Relaxed point defects in GeZr15O32 (I-42m)

Each is one defect in a periodic cell, named by the atoms that it adds and removes. Nearby atoms may have rearranged, and its site needn't be the most stable one. Unless it was free, the lattice is the bulk crystal's, which may come from another functional.

One O vacancy (Ge2O63Zr30), relaxed in r2SCAN:
95
Lattice="10.1672 0 0 10.1672 -10.1672 0 20.3343 0 -10.4134" pbc="T T T"
Zr 30.429 -5.189 -10.379
Ge 30.688 -10.086 -10.275
Zr 25.492 -5.079 -10.334
Zr 28.131 -2.463 -10.346
O 29.548 -1.245 -9.486
O 34.267 -6.384 -9.442
O 31.838 -4.076 -9.406
O 26.741 -3.781 -9.38
O 36.653 -8.869 -9.319
O 29.126 -6.329 -9.297
O 24.278 -1.342 -9.315
O 33.948 -8.887 -8.969
O 31.748 -6.716 -8.986
O 28.999 -8.776 -8.788
O 29.261 -3.766 -8.815
O 21.872 -1.604 -8.771
O 26.867 -1.264 -8.823
O 24.219 -3.921 -8.706
O 26.505 -6.241 -8.635
Zr 25.216 -7.69 -7.94
Zr 22.8 -5.241 -7.949
Zr 27.899 -5.039 -7.79
Zr 25.477 -2.58 -7.831
Zr 22.901 -0.172 -7.756
Zr 27.866 -10.053 -7.663
Zr 30.32 -7.604 -7.736
Zr 20.359 -2.539 -7.745
O 31.532 -9.136 -7.142
O 24.014 -6.475 -6.813
O 21.812 -3.857 -6.758
O 16.821 -3.499 -6.82
O 19.077 -1.212 -6.819
O 26.623 -8.645 -6.697
O 29.104 -6.317 -6.678
O 24.177 -1.401 -6.7
O 24.039 -8.982 -6.327
O 21.515 -6.449 -6.341
O 29.16 -8.84 -6.184
O 19.259 -3.711 -6.195
O 21.64 -1.327 -6.207
O 16.577 -1.058 -6.175
O 24.471 -3.87 -6.06
O 26.659 -6.006 -6.003
Zr 30.549 -10.122 -5.303
Zr 25.4 -10.069 -5.198
Zr 23.048 -7.445 -5.167
Zr 20.422 -5.056 -5.245
Zr 12.823 -2.576 -5.162
Zr 17.801 -2.517 -5.182
Zr 17.756 -7.512 -5.103
Ge 15.33 -4.988 -5.139
O 21.619 -8.786 -4.395
O 24.421 -6.077 -4.21
O 16.394 -3.925 -4.175
O 19.125 -1.192 -4.212
O 26.712 -8.964 -4.098
O 19.235 -6.294 -4.115
O 21.544 -3.759 -4.148
O 14.002 -1.105 -4.13
O 24.142 -8.688 -3.702
O 21.832 -6.32 -3.731
O 19.09 -8.827 -3.612
O 18.947 -3.724 -3.622
O 16.613 -1.409 -3.604
O 11.478 -1.196 -3.649
O 13.795 -3.541 -3.494
O 16.795 -6.559 -3.443
Zr 20.448 -7.567 -2.72
Zr 10.198 -2.462 -2.662
Zr 22.957 -10.15 -2.643
Zr 7.752 -0.045 -2.639
Zr 15.388 -7.671 -2.496
Zr 17.88 -5.094 -2.531
Zr 12.737 -4.972 -2.522
Zr 15.31 -2.566 -2.522
O 21.84 -8.688 -1.744
O 8.675 -1.574 -1.672
O 13.915 -6.457 -1.62
O 16.429 -4 -1.585
O 16.678 -8.991 -1.502
O 19.04 -6.571 -1.503
O 11.452 -3.658 -1.546
O 13.883 -1.337 -1.514
O 14.125 -8.955 -1.104
O 11.417 -6.235 -1.143
O 19.203 -9.211 -0.979
O 8.828 -4.006 -0.987
O 6.257 -1.426 -0.977
O 11.301 -1.139 -1.021
O 16.458 -6.524 -0.859
O 13.934 -3.904 -0.926
Zr 12.747 -7.609 -0.202
Zr 17.892 -7.837 -0.04
Zr 12.62 -2.531 -0.025
Zr 5.103 -0.101 0
